Relaxed structures: RbCd2AsS

In RbCd2AsS, every Cd atom was replaced by Mg or Zn. Each began in the structure of RbCd2AsS, and the atoms and the lattice relaxed within its symmetry.

RbCd2AsS (I-4m2), relaxed in PBE+D3(BJ)+U (VASP):
{"group": "I-4m2", "cell": {"a": 4.627, "c": 14.874}, "sites": [["As", "2b", 0, 0, 0.5], ["Cd", "4f", 0, 0.5, 0.083], ["Rb", "2d", 0, 0.5, 0.75], ["S", "2c", 0, 0.5, 0.25]]}

RbMg2AsS (I-4m2), relaxed in PBE+D3(BJ)+U (VASP):
{"group": "I-4m2", "cell": {"a": 4.593, "c": 14.164}, "sites": [["As", "2b", 0, 0, 0.5], ["Mg", "4f", 0, 0.5, 0.084], ["Rb", "2d", 0, 0.5, 0.75], ["S", "2c", 0, 0.5, 0.25]]}

RbZn2AsS (I-4m2), relaxed in PBE+D3(BJ)+U (VASP):
{"group": "I-4m2", "cell": {"a": 4.418, "c": 13.337}, "sites": [["As", "2b", 0, 0, 0.5], ["Rb", "2d", 0, 0.5, 0.75], ["S", "2c", 0, 0.5, 0.25], ["Zn", "4f", 0, 0.5, 0.0831]]}

RbMg2AsS (I-4m2), held on the lattice of RbCd2AsS, relaxed in PBE (GPAW):
{"group": "I-4m2", "cell": {"a": 4.694, "c": 14.974}, "sites": [["As", "2b", 0, 0, 0.5], ["Mg", "4f", 0, 0.5, 0.0871], ["Rb", "2d", 0, 0.5, 0.75], ["S", "2c", 0, 0.5, 0.25]]}

RbMg2AsS (I-4m2), held on the lattice of RbCd2AsS, relaxed in PBE+D3(BJ)+U (VASP):
{"group": "I-4m2", "cell": {"a": 4.627, "c": 14.874}, "sites": [["As", "2b", 0, 0, 0.5], ["Mg", "4f", 0, 0.5, 0.087], ["Rb", "2d", 0, 0.5, 0.75], ["S", "2c", 0, 0.5, 0.25]]}
